Relaxed surfaces of Se3Y3Bi8Sc6CaK3Ni6 (P3m1)

Miller indices refer to the conventional cell with roughly a = 4.3 Å, c = 47.8 Å. A slab's termination, or an adsorbate's site, needn't be the most stable one. Unless it was free, the lattice is the bulk crystal's, which may come from another functional.

A (0001) slab (8 Bi, 1 Ca, 3 K, 6 Ni, 6 Sc, 3 Se and 3 Y atoms), relaxed in r2SCAN+rVV10 with the first 25 atoms held:
30
Lattice="4.3561 0 0 -2.1781 3.7725 0 0 0 59.226" pbc="T T F"
Bi 2.178 1.258 13.338
Ni 0 2.515 14.233
Sc 0 0 15.144
Bi 0 2.515 16.922
Ni 0 0 17.815
Sc 2.178 1.258 18.719
Bi 0 0 20.503
Ni 2.178 1.258 21.397
Sc 0 2.515 22.299
Bi 2.178 1.258 24.083
Ni 0 2.515 24.977
Sc 0 0 25.88
Bi 0 2.515 27.662
Ni 0 0 28.56
Sc 2.178 1.258 29.461
Bi 0 0 31.247
Ni 2.178 1.258 32.1
Sc 0 2.515 33.119
Bi 2.178 1.258 34.768
Y 0 0 36.681
Bi 0 2.515 38.457
Ca 2.178 1.258 40.299
Se 0 0 42.113
Y 0 2.515 43.684
Se 2.178 1.258 45.178
K 2.178 1.258 7.806
Se 0 0 9.909
Y 0 2.515 11.379
K 0 0 47.298
K 0 2.515 51.286

A (11-20) slab (40 Bi, 5 Ca, 15 K, 30 Ni, 30 Sc, 15 Se and 15 Y atoms), relaxed in r2SCAN+rVV10 with the first 30 atoms held:
150
Lattice="7.545 0 0 0 47.8068 0 0 0 24.2723" pbc="T T F"
Se 3.773 0.006 12.136
Y 6.288 1.458 12.136
Bi 1.258 3.422 12.136
Ni 6.288 4.317 12.136
Sc 3.773 5.228 12.136
Bi 6.288 7.007 12.136
Ni 3.773 7.9 12.136
Sc 1.258 8.804 12.136
Bi 3.773 10.587 12.136
Ni 1.258 11.481 12.136
Sc 6.288 12.384 12.136
Bi 1.258 14.167 12.136
Ni 6.288 15.062 12.136
Sc 3.773 15.965 12.136
Bi 6.288 17.747 12.136
Ni 3.773 18.645 12.136
Sc 1.258 19.546 12.136
Bi 3.773 21.332 12.136
Ni 1.258 22.185 12.136
Sc 6.288 23.203 12.136
Bi 1.258 24.852 12.136
Y 3.773 26.765 12.136
Bi 6.288 28.541 12.136
Ca 1.258 30.384 12.136
Se 3.773 32.197 12.136
Y 6.288 33.768 12.136
Se 1.258 35.262 12.136
K 3.773 37.387 12.136
K 6.288 41.53 12.136
K 1.258 45.671 12.136
K 6.292 41.492 7.31
K 1.568 46.209 7.312
Bi 1.301 24.794 7.447
Bi 6.255 28.505 7.383
Bi 6.383 7.127 7.528
Bi 3.87 10.669 7.537
Bi 1.355 14.235 7.538
Bi 6.386 17.801 7.537
K 3.396 36.944 7.45
Bi 1.366 3.544 7.558
Bi 3.89 21.368 7.565
Se 4.118 0.183 7.802
Sc 3.88 5.343 7.883
Sc 1.363 8.894 7.89
Sc 6.391 12.461 7.891
Sc 3.874 16.031 7.89
Sc 1.358 19.598 7.88
Sc 6.425 23.138 7.92
Y 3.804 26.716 7.865
Ca 1.221 30.373 7.924
Se 0.892 35.02 7.886
Ni 6.362 4.463 7.967
Ni 3.837 7.978 7.953
Ni 1.325 11.541 7.953
Ni 6.354 15.106 7.953
Ni 3.846 18.672 7.956
Ni 1.34 22.189 7.962
Se 3.753 32.223 7.993
Y 6.426 1.676 8.101
Y 6.144 33.621 8.406
K 2.514 41.536 9.719
Y 2.595 1.48 9.84
Y 7.497 26.74 9.768
Ca 5.03 30.242 9.847
Ni 2.537 4.349 9.939
Sc 0.011 5.246 9.917
Ni 0.026 7.933 9.942
Sc 5.019 8.803 9.908
Ni 5.051 11.503 9.939
Sc 2.499 12.376 9.906
Ni 2.534 15.078 9.938
Sc 7.527 15.95 9.905
Ni 0.02 18.649 9.937
Sc 5.016 19.528 9.911
Sc 2.504 23.189 9.917
Bi 5.025 24.841 9.924
Bi 2.484 28.476 9.915
K 7.462 37.365 9.886
K 5.118 45.751 9.859
Se 0.123 0.003 9.97
Bi 5.019 3.495 10.009
Bi 2.498 7.009 9.977
Bi 7.521 10.579 9.976
Bi 5.003 14.15 9.977
Bi 2.489 17.726 9.976
Bi 7.538 21.292 9.998
Ni 5.061 22.182 9.952
Y 2.429 33.738 9.985
Se 0.009 32.025 10.122
Se 4.866 35.369 10.052
Se 0.009 32.025 14.15
Se 4.866 35.369 14.22
Se 0.123 0.003 14.302
Bi 5.019 3.495 14.263
Ni 2.537 4.349 14.333
Bi 2.498 7.009 14.295
Ni 0.026 7.933 14.331
Bi 7.521 10.579 14.296
Ni 5.051 11.503 14.333
Bi 5.003 14.15 14.296
Ni 2.534 15.078 14.334
Bi 2.489 17.726 14.296
Ni 0.02 18.649 14.335
Bi 7.538 21.292 14.275
Ni 5.061 22.182 14.32
Bi 5.025 24.841 14.348
Y 2.429 33.738 14.287
Y 2.595 1.48 14.432
Sc 0.011 5.246 14.355
Sc 5.019 8.803 14.364
Sc 2.499 12.376 14.366
Sc 7.527 15.95 14.367
Sc 5.016 19.528 14.361
Sc 2.504 23.189 14.355
Bi 2.484 28.476 14.357
Ca 5.03 30.242 14.425
K 7.462 37.365 14.386
K 5.118 45.751 14.414
Y 7.497 26.74 14.504
K 2.514 41.536 14.553
Y 6.144 33.621 15.866
Y 6.426 1.676 16.171
Ni 6.362 4.463 16.305
Ni 3.837 7.978 16.319
Ni 1.325 11.541 16.32
Ni 6.354 15.106 16.319
Ni 3.846 18.672 16.316
Ni 1.34 22.189 16.31
Ca 1.221 30.373 16.348
Se 3.753 32.223 16.279
Sc 3.88 5.343 16.389
Sc 1.363 8.894 16.383
Sc 6.391 12.461 16.382
Sc 3.874 16.031 16.382
Sc 1.358 19.598 16.392
Sc 6.425 23.138 16.353
Y 3.804 26.716 16.408
Se 0.892 35.02 16.386
Se 4.118 0.183 16.471
Bi 1.366 3.544 16.715
Bi 6.383 7.127 16.745
Bi 3.87 10.669 16.735
Bi 1.355 14.235 16.735
Bi 6.386 17.801 16.735
Bi 3.89 21.368 16.707
Bi 1.301 24.794 16.825
K 3.396 36.944 16.822
Bi 6.255 28.505 16.889
K 6.292 41.492 16.963
K 1.568 46.209 16.96

A (0001) slab (8 Bi, 1 Ca, 3 K, 6 Ni, 6 Sc, 3 Se and 3 Y atoms), relaxed in r2SCAN+rVV10 with the first 25 atoms held:
30
Lattice="4.3561 0 0 -2.1781 3.7725 0 0 0 59.2236" pbc="T T F"
Se 0 0 14.062
Y 0 2.515 15.514
Bi 2.178 1.258 17.479
Ni 0 2.515 18.374
Sc 0 0 19.284
Bi 0 2.515 21.063
Ni 0 0 21.956
Sc 2.178 1.258 22.86
Bi 0 0 24.643
Ni 2.178 1.258 25.537
Sc 0 2.515 26.44
Bi 2.178 1.258 28.224
Ni 0 2.515 29.118
Sc 0 0 30.021
Bi 0 2.515 31.803
Ni 0 0 32.701
Sc 2.178 1.258 33.602
Bi 0 0 35.388
Ni 2.178 1.258 36.241
Sc 0 2.515 37.26
Bi 2.178 1.258 38.908
Y 0 0 40.822
Bi 0 2.515 42.598
Ca 2.178 1.258 44.44
Se 0 0 46.254
K 0 2.515 7.96
K 2.178 1.258 11.936
Y 0 2.515 47.818
Se 2.178 1.258 49.324
K 0 0 51.419

A (11-22) slab (40 Bi, 5 Ca, 15 K, 30 Ni, 30 Sc, 15 Se and 15 Y atoms), relaxed in r2SCAN+rVV10 with the first 62 atoms held:
150
Lattice="7.545 0 0 0 48.0049 0 0 0 27.8228" pbc="T T F"
K 6.288 40.766 11.742
Bi 2.515 16.883 11.753
Ni 0 17.777 11.835
Sc 5.03 18.674 11.917
Bi 0 20.453 12.079
K 1.258 44.89 12.118
Ni 5.03 21.303 12.156
Sc 2.515 22.317 12.248
Se 3.773 47.022 12.312
Y 6.288 0.464 12.444
Bi 5.03 23.959 12.398
Bi 1.258 2.42 12.623
Y 0 25.864 12.572
Ni 6.288 3.311 12.704
Bi 2.515 27.633 12.733
Sc 3.773 4.218 12.786
Bi 6.288 5.99 12.948
Ca 5.03 29.468 12.9
Ni 3.773 6.879 13.029
Sc 1.258 7.779 13.111
Se 0 31.274 13.065
Y 2.515 32.838 13.207
Bi 3.773 9.555 13.273
Se 5.03 34.326 13.343
Ni 1.258 10.445 13.354
Sc 6.288 11.344 13.436
K 0 36.442 13.536
Bi 1.258 13.121 13.598
Ni 6.288 14.011 13.679
Sc 3.773 14.911 13.761
Bi 6.288 16.685 13.922
K 2.515 40.569 13.911
Ni 3.773 17.579 14.004
Sc 1.258 18.477 14.086
Bi 3.773 20.256 14.248
Ni 1.258 21.105 14.325
K 5.03 44.692 14.287
Sc 6.288 22.119 14.417
Se 0 46.825 14.482
Y 2.515 0.266 14.613
Bi 1.258 23.761 14.567
Y 3.773 25.667 14.741
Bi 5.03 2.222 14.792
Ni 2.515 3.114 14.873
Bi 6.288 27.435 14.902
Sc 0 4.021 14.955
Bi 2.515 5.792 15.117
Ca 1.258 29.27 15.069
Ni 0 6.681 15.198
Se 3.773 31.076 15.234
Sc 5.03 7.581 15.28
Bi 0 9.358 15.442
Y 6.288 32.641 15.376
Ni 5.03 10.248 15.523
Se 1.258 34.129 15.512
Sc 2.515 11.147 15.605
K 3.773 36.245 15.705
Bi 5.03 12.923 15.767
Ni 2.515 13.813 15.848
Sc 0 14.713 15.93
Bi 2.515 16.488 16.091
K 6.288 40.371 16.081
K 1.506 46.153 7.243
Se 4.141 47.597 8
Bi 1.369 2.961 8.063
Bi 6.385 6.536 8.367
Y 6.427 1.069 8.455
Ni 6.363 3.845 8.563
Sc 3.885 4.726 8.559
Bi 3.873 10.059 8.701
Ni 3.838 7.34 8.87
Sc 1.366 8.261 8.892
Bi 1.363 13.614 9.024
Ni 1.328 10.891 9.194
Sc 6.399 11.815 9.217
K 2.386 41.309 9.191
Bi 6.396 17.175 9.357
Ni 6.363 14.446 9.519
Sc 3.89 15.376 9.537
Bi 3.901 20.73 9.707
Ni 3.868 18.015 9.851
Sc 1.374 18.936 9.858
K 5.111 45.185 9.85
Bi 1.307 24.178 9.957
Se 0.124 47.221 10.15
Y 2.599 0.7 10.16
Ni 1.359 21.53 10.171
Sc 6.427 22.492 10.224
Bi 6.278 27.846 10.286
Bi 5.016 2.693 10.514
Ni 2.532 3.54 10.513
Y 3.826 26.041 10.545
Sc 0.01 4.441 10.579
Bi 2.497 6.188 10.797
Ni 0.026 7.114 10.847
Sc 5.021 7.984 10.892
Ca 1.244 29.655 10.875
Bi 7.523 9.745 11.121
Se 3.778 31.491 11.074
K 3.439 36.399 11.083
Ni 5.052 10.671 11.168
Sc 2.503 11.546 11.213
Se 0.983 34.364 11.232
Bi 5.009 13.306 11.444
Y 6.207 32.895 11.407
Ni 2.541 14.239 11.491
Sc 7.54 15.11 11.539
Ni 0.034 17.393 16.191
Sc 5.031 18.266 16.305
Bi 7.544 20.029 16.375
Y 6.377 0.263 16.545
Ni 5.064 20.91 16.499
Sc 2.509 21.904 16.628
Se 4.043 46.777 16.555
Bi 5.025 23.557 16.771
Ni 6.363 3.061 16.87
K 1.547 44.903 16.864
Sc 3.879 3.924 17.022
Y 7.501 25.425 17.118
Bi 2.481 27.178 17.111
Bi 1.353 2.095 17.162
Ni 3.854 6.579 17.191
Se 0 30.726 17.201
Sc 1.37 7.476 17.345
Ca 5.032 28.912 17.349
Bi 6.386 5.677 17.527
Ni 1.348 10.133 17.516
Y 2.417 32.412 17.51
Se 4.883 34.02 17.581
Sc 6.404 11.036 17.668
Bi 3.88 9.217 17.841
Ni 6.382 13.689 17.841
Sc 3.888 14.593 17.994
K 7.467 36.006 17.956
Bi 1.369 12.774 18.165
Ni 3.868 17.235 18.182
Sc 1.37 18.153 18.334
Bi 6.406 16.321 18.501
Ni 1.35 20.738 18.485
Sc 6.433 21.683 18.609
K 2.653 39.805 18.658
Bi 3.901 19.884 18.809
Y 3.802 25.237 18.99
Y 6.135 32.119 19.086
Bi 1.306 23.285 19.237
Ca 1.21 28.889 19.263
Se 3.728 30.727 19.369
Bi 6.256 26.977 19.646
Se 0.872 33.482 19.735
K 3.441 35.2 20.359

A (11-21) slab (40 Bi, 5 Ca, 15 K, 30 Ni, 30 Sc, 15 Se and 15 Y atoms), relaxed in r2SCAN+rVV10 with the first 54 atoms held:
150
Lattice="7.545 0 0 3.7725 47.8564 0 0 0 26.3565" pbc="T T F"
Ni 5.03 11.271 11.189
Sc 2.515 12.173 11.23
Bi 5.03 13.954 11.311
Ni 2.515 14.848 11.352
Sc 7.545 15.75 11.393
Bi 2.515 17.53 11.474
Ni 7.545 18.427 11.515
Sc 5.03 19.327 11.556
Bi 7.545 21.112 11.637
Ni 5.03 21.964 11.676
Sc 2.515 22.981 11.722
Bi 5.03 24.628 11.797
Y 7.545 26.539 11.884
Bi 2.515 28.314 11.965
Ca 5.03 30.154 12.049
Se 7.545 31.966 12.132
Y 10.06 33.535 12.203
Se 5.03 35.027 12.271
K 7.545 37.15 12.368
K 10.06 41.289 12.556
K 5.03 45.426 12.745
Se 7.545 47.565 12.842
Y 6.288 1.159 12.908
Bi 1.258 3.122 12.998
Ni 6.288 4.016 13.039
Sc 3.773 4.925 13.08
Bi 6.288 6.702 13.161
Ni 3.773 7.594 13.202
Sc 1.258 8.497 13.243
Bi 3.773 10.279 13.324
Ni 1.258 11.172 13.365
Sc 6.288 12.074 13.406
Bi 1.258 13.855 13.487
Ni 6.288 14.749 13.528
Sc 3.773 15.651 13.569
Bi 6.288 17.431 13.65
Ni 3.773 18.328 13.691
Sc 8.803 19.228 13.732
Bi 3.773 21.012 13.813
Ni 8.803 21.864 13.852
Sc 6.288 22.882 13.898
Bi 8.803 24.529 13.973
Y 3.773 26.44 14.06
Bi 6.288 28.215 14.141
Ca 8.803 30.055 14.225
Se 3.773 31.867 14.307
Y 6.288 33.436 14.379
Se 8.803 34.928 14.447
K 3.773 37.051 14.544
K 6.288 41.19 14.732
K 8.803 45.327 14.921
Se 3.773 47.466 15.018
Y 2.515 1.06 15.084
Bi 5.03 3.022 15.174
K 7.349 37.009 7.678
K 10.095 41.527 7.691
K 5.337 46.218 7.909
Se 7.812 32.278 7.997
Se 4.844 35.114 8.059
Bi 1.365 3.457 8.427
Se 4.121 0.088 8.511
Y 10.109 33.642 8.471
Bi 6.383 7.036 8.562
Bi 3.869 10.579 8.747
Sc 3.881 5.237 8.838
Y 6.427 1.566 8.886
Ni 6.36 4.355 8.88
Bi 1.365 14.135 8.917
Ni 3.835 7.865 9.027
Sc 1.364 8.791 9.01
Bi 6.397 17.704 9.075
Ni 1.332 11.43 9.213
Sc 6.404 12.344 9.174
Sc 3.887 15.919 9.333
Bi 3.888 21.272 9.256
Bi 8.797 24.71 9.342
Ni 6.378 15.001 9.362
Ni 3.866 18.567 9.522
Sc 8.909 19.488 9.486
Bi 6.158 28.29 9.56
Ni 8.894 22.086 9.682
Sc 6.391 23.042 9.689
Y 3.734 26.56 9.857
Ca 8.564 30.205 9.888
Y 6.272 33.583 9.961
K 6.312 41.451 10.072
Se 3.758 31.95 10.178
Se 8.738 35.239 10.232
K 3.772 37.302 10.166
K 8.892 45.612 10.454
Y 2.596 1.286 10.604
Se 3.896 47.663 10.675
Ni 2.534 4.146 10.844
Bi 5.017 3.291 10.878
Sc 7.553 5.044 10.866
Bi 2.495 6.802 11.004
Ni 7.57 7.728 11.012
Sc 5.018 8.593 11.018
Bi 7.519 10.37 11.171
Ni 2.546 3.93 15.228
Sc 7.543 4.826 15.308
Bi 2.494 6.592 15.317
Ni 7.569 7.519 15.397
Sc 5.015 8.388 15.47
Bi 7.519 10.165 15.481
Ni 5.049 11.09 15.561
Sc 2.497 11.96 15.636
Bi 5.001 13.736 15.642
Ni 2.532 14.663 15.724
Sc 7.525 15.533 15.799
Bi 2.486 17.309 15.804
Ni 7.563 18.233 15.887
Bi 7.531 20.875 15.945
Sc 5.012 19.107 15.956
Ni 5.053 21.765 16.033
Sc 2.5 22.761 16.121
Bi 5.02 24.424 16.186
Y 10.104 33.297 16.236
Y 7.495 26.315 16.444
Bi 2.497 28.12 16.39
Se 7.612 31.787 16.359
Ca 5.113 29.883 16.459
Se 4.877 34.726 16.507
Y 6.371 1.141 17.013
K 7.305 36.728 16.979
Se 7.815 47.499 17.092
Ni 6.357 3.945 17.231
Sc 3.871 4.822 17.327
K 10.079 41.011 17.281
Ni 3.834 7.469 17.382
Sc 1.36 8.382 17.486
Ni 1.323 11.033 17.547
K 5.286 45.728 17.545
Bi 1.356 2.988 17.555
Sc 6.391 11.951 17.648
Ni 6.353 14.599 17.708
Bi 6.378 6.594 17.768
Sc 3.874 15.52 17.811
Bi 3.868 10.142 17.92
Ni 3.842 18.161 17.868
Sc 8.9 19.083 17.981
Ni 8.876 21.675 18.021
Bi 1.354 13.708 18.084
Sc 6.402 22.617 18.103
Bi 6.383 17.273 18.247
Y 3.72 26.174 18.312
Ca 8.452 29.852 18.332
Bi 3.88 20.836 18.383
Bi 8.805 24.256 18.658
Bi 6.115 27.973 18.868

A (11-21) slab (40 Bi, 5 Ca, 15 K, 30 Ni, 30 Sc, 15 Se and 15 Y atoms), relaxed in r2SCAN+rVV10 with the first 54 atoms held:
150
Lattice="7.545 0 0 3.7725 47.8564 0 0 0 26.2505" pbc="T T F"
Sc 5.03 19.327 11.131
Bi 7.545 21.112 11.212
Ni 5.03 21.964 11.251
Sc 2.515 22.981 11.298
Bi 5.03 24.628 11.373
Y 7.545 26.539 11.46
Bi 2.515 28.314 11.54
Ca 5.03 30.154 11.624
Se 7.545 31.966 11.707
Y 10.06 33.535 11.778
Se 5.03 35.027 11.846
K 7.545 37.15 11.943
K 10.06 41.289 12.132
K 5.03 45.426 12.32
Se 7.545 47.565 12.418
Y 6.288 1.159 12.484
Bi 1.258 3.122 12.573
Ni 6.288 4.016 12.614
Sc 3.773 4.925 12.655
Bi 6.288 6.702 12.736
Ni 3.773 7.594 12.777
Sc 1.258 8.497 12.818
Bi 3.773 10.279 12.899
Ni 1.258 11.172 12.94
Sc 6.288 12.074 12.981
Bi 1.258 13.855 13.062
Ni 6.288 14.749 13.103
Sc 3.773 15.651 13.144
Bi 6.288 17.431 13.225
Ni 3.773 18.328 13.266
Sc 8.803 19.228 13.307
Bi 3.773 21.012 13.388
Ni 8.803 21.864 13.427
Sc 6.288 22.882 13.473
Bi 8.803 24.529 13.548
Y 3.773 26.44 13.635
Bi 6.288 28.215 13.716
Ca 8.803 30.055 13.8
Se 3.773 31.867 13.883
Y 6.288 33.436 13.954
Se 8.803 34.928 14.022
K 3.773 37.051 14.119
K 6.288 41.19 14.307
K 8.803 45.327 14.496
Se 3.773 47.466 14.593
Y 2.515 1.06 14.659
Bi 5.03 3.022 14.749
Ni 2.515 3.916 14.79
Sc 7.545 4.826 14.831
Bi 2.515 6.603 14.912
Ni 7.545 7.495 14.953
Sc 5.03 8.398 14.994
Bi 7.545 10.18 15.075
Ni 5.03 11.073 15.116
K 10.031 41.963 7.345
K 5.366 46.181 7.496
Bi 1.366 3.459 8.002
Se 4.121 0.096 8.086
Bi 6.382 7.036 8.137
Bi 3.87 10.574 8.31
Sc 3.881 5.237 8.414
Y 6.431 1.565 8.461
Ni 6.361 4.355 8.455
Bi 1.359 14.141 8.474
Ni 3.836 7.866 8.602
Sc 1.363 8.785 8.581
Bi 6.392 17.714 8.646
Sc 6.395 12.351 8.745
Ni 1.325 11.427 8.765
Bi 3.902 21.278 8.833
Ni 6.358 14.995 8.929
Sc 3.883 15.927 8.911
Bi 8.852 24.738 8.924
Ni 3.861 18.568 9.111
Sc 8.923 19.495 9.061
Bi 6.278 28.416 9.087
Ni 8.905 22.103 9.258
Sc 6.428 23.064 9.267
Y 3.827 26.624 9.426
K 3.445 36.99 9.476
Ca 8.79 30.248 9.592
Se 3.778 32.094 9.708
Se 8.528 34.974 9.739
K 6.225 41.404 9.696
Y 6.208 33.511 9.977
K 8.878 45.628 10.043
Y 2.594 1.289 10.177
Se 3.897 47.661 10.251
Ni 2.534 4.147 10.42
Sc 7.553 5.045 10.44
Bi 5.017 3.29 10.452
Bi 2.496 6.803 10.58
Ni 7.57 7.73 10.586
Sc 5.019 8.6 10.592
Bi 7.521 10.371 10.742
Ni 5.051 11.298 10.746
Sc 2.5 12.171 10.754
Bi 5.005 13.941 10.903
Ni 2.536 14.872 10.909
Sc 7.531 15.748 10.916
Bi 2.494 17.519 11.067
Ni 7.574 18.456 11.075
Sc 2.503 11.965 15.212
Bi 5.003 13.733 15.216
Ni 2.534 14.663 15.3
Sc 7.526 15.533 15.372
Bi 2.489 17.31 15.382
Ni 7.565 18.232 15.463
Sc 5.016 19.109 15.531
Bi 7.537 20.875 15.522
Ni 5.06 21.764 15.608
Sc 2.505 22.763 15.692
Bi 5.022 24.421 15.76
Bi 2.48 28.056 15.935
Se 7.546 31.609 15.866
Y 7.5 26.303 16.021
Ca 5.032 29.8 16.095
Y 9.964 33.306 16.097
Se 4.886 34.92 16.095
K 7.482 36.923 16.374
Y 6.374 1.149 16.588
Se 7.822 47.497 16.671
Ni 6.364 3.952 16.789
Sc 3.879 4.822 16.9
Ni 3.853 7.478 16.95
K 10.182 40.891 16.919
Bi 1.354 2.997 17.126
Sc 1.366 8.378 17.063
Ni 1.334 11.038 17.135
K 5.269 45.779 17.127
Sc 6.388 11.952 17.224
Bi 6.384 6.595 17.326
Ni 6.354 14.596 17.282
Sc 3.877 15.519 17.386
Ni 3.848 18.162 17.443
Bi 3.879 10.137 17.488
Sc 8.908 19.085 17.558
Ni 8.889 21.679 17.597
Bi 1.355 13.711 17.662
Sc 6.428 22.628 17.679
Y 6.136 33.088 17.685
Bi 6.388 17.271 17.821
Y 3.799 26.2 17.899
Bi 3.893 20.839 17.957
Ca 8.754 29.862 18.006
Se 3.732 31.705 18.028
Bi 8.847 24.259 18.234
Se 8.422 34.479 18.269
Bi 6.255 27.968 18.476
K 3.435 36.251 18.802

A (11-23) slab (40 Bi, 5 Ca, 15 K, 30 Ni, 30 Sc, 15 Se and 15 Y atoms), relaxed in r2SCAN+rVV10 with the first 57 atoms held:
150
Lattice="7.545 0 0 3.7725 48.2513 0 0 0 26.2308" pbc="T T F"
Sc 1.258 8.427 11.129
Bi 5.03 24.623 11.145
K 6.288 41.443 11.245
Bi 3.773 10.195 11.371
Y 7.545 26.519 11.404
Ni 1.258 11.08 11.492
Sc 6.288 11.975 11.614
Bi 2.515 28.279 11.644
K 8.803 45.546 11.806
Bi 1.258 13.742 11.856
Ca 5.03 30.104 11.894
Ni 6.288 14.628 11.977
Sc 3.773 15.523 12.099
Se 7.545 31.901 12.139
Se 3.773 47.667 12.096
Y 2.515 0.855 12.293
Bi 6.288 17.288 12.34
Y 10.06 33.457 12.352
Ni 3.773 18.178 12.462
Bi 5.03 2.801 12.559
Sc 8.803 19.071 12.584
Se 5.03 34.937 12.554
Ni 2.515 3.688 12.68
Sc 7.545 4.59 12.803
Bi 3.773 20.84 12.826
K 7.545 37.043 12.842
Ni 8.803 21.686 12.941
Bi 2.515 6.353 13.044
Sc 6.288 22.695 13.079
Ni 7.545 7.237 13.165
Sc 5.03 8.132 13.287
Bi 8.803 24.328 13.303
K 10.06 41.148 13.403
Bi 7.545 9.9 13.529
Ni 5.03 10.785 13.65
Y 3.773 26.224 13.562
Sc 2.515 11.68 13.772
Bi 6.288 27.984 13.802
Bi 5.03 13.447 14.014
K 5.03 45.251 13.964
Ni 2.515 14.333 14.135
Ca 8.803 29.809 14.052
Sc 7.545 15.228 14.257
Se 3.773 31.606 14.297
Se 7.545 47.372 14.254
Y 6.288 0.56 14.451
Bi 2.515 16.993 14.498
Y 6.288 33.162 14.51
Ni 7.545 17.883 14.62
Bi 1.258 2.506 14.717
Sc 5.03 18.776 14.742
Se 8.803 34.642 14.712
Ni 6.288 3.393 14.838
Sc 3.773 4.295 14.961
Bi 7.545 20.546 14.984
K 3.773 36.748 15
Ni 5.03 21.391 15.099
Se 0.35 0.293 7.784
Bi 6.435 17.997 7.859
Se 7.81 32.578 8.048
Bi 5.144 3.575 8.054
Sc 4.094 16.218 8.133
K 7.338 37.319 8.155
Y 2.696 1.571 8.309
Ni 3.855 18.803 8.347
Bi 3.878 21.523 8.314
Sc 8.911 19.735 8.4
Se 4.843 35.39 8.361
Bi 2.6 7.09 8.511
Ni 2.595 4.392 8.585
Sc 7.65 5.264 8.626
Y 10.105 33.894 8.643
Bi 8.786 24.929 8.698
K 9.998 41.602 8.68
Ni 8.87 22.276 8.823
Sc 6.397 23.215 8.918
Bi 7.616 10.561 8.999
Ni 7.615 7.861 9.059
Sc 5.125 8.754 9.086
Bi 6.152 28.473 9.249
Y 3.731 26.717 9.385
K 5.069 46.036 9.398
Ni 5.095 11.341 9.503
Sc 2.49 12.326 9.512
Bi 5.094 13.965 9.598
Ca 8.562 30.346 9.748
Ni 2.557 14.936 9.832
Sc 7.517 15.811 9.849
Y 6.367 1.156 9.931
Se 7.643 47.966 10.021
Y 6.271 33.7 10.121
Bi 2.47 17.561 10.202
Se 3.755 32.059 10.195
Ni 7.568 18.473 10.312
Sc 5.02 19.364 10.396
Bi 1.244 3.134 10.457
Ni 6.311 4.011 10.52
Se 8.735 35.326 10.542
Sc 3.777 4.894 10.61
Bi 7.533 21.097 10.717
K 3.766 37.374 10.65
Ni 5.056 21.986 10.792
Bi 6.268 6.635 10.918
Sc 2.505 22.984 10.883
Ni 3.798 7.567 11.004
Bi 6.266 6.042 15.178
Ni 3.797 6.962 15.337
Sc 2.502 22.386 15.291
Sc 1.247 7.825 15.492
Bi 5.021 24.031 15.497
Bi 3.759 9.591 15.654
Ni 1.285 10.52 15.811
Y 7.497 25.887 15.923
K 6.299 40.971 15.904
Sc 6.307 11.376 15.975
Bi 2.498 27.692 16.034
Bi 1.214 13.223 16.194
Ni 6.26 14.049 16.299
Ca 5.115 29.436 16.261
Se 7.614 31.345 16.334
Y 10.107 32.858 16.346
K 8.988 45.22 16.329
Y 2.633 0.469 16.385
Sc 3.903 14.96 16.418
Se 4.045 47.187 16.406
Ni 3.874 17.678 16.614
Se 4.879 34.26 16.745
Ni 2.595 3.242 16.834
Sc 8.91 18.542 16.801
Bi 6.405 16.734 16.852
Sc 7.647 4.104 17.016
Bi 5.134 2.271 17.083
Ni 8.886 21.145 17.107
Ni 7.604 6.727 17.31
Sc 6.391 22.074 17.262
Bi 3.887 20.269 17.362
K 7.312 36.21 17.392
Sc 5.123 7.631 17.495
Bi 2.607 5.824 17.61
Ni 5.104 10.272 17.797
Y 3.722 25.581 17.774
Sc 2.567 11.152 17.952
Bi 8.799 23.654 17.959
Bi 7.634 9.327 18.081
Ca 8.453 29.239 18.126
K 10 40.664 18.232
Ni 2.701 13.572 18.26
Bi 5.141 12.859 18.485
Bi 6.115 27.322 18.49
K 4.906 44.971 18.549
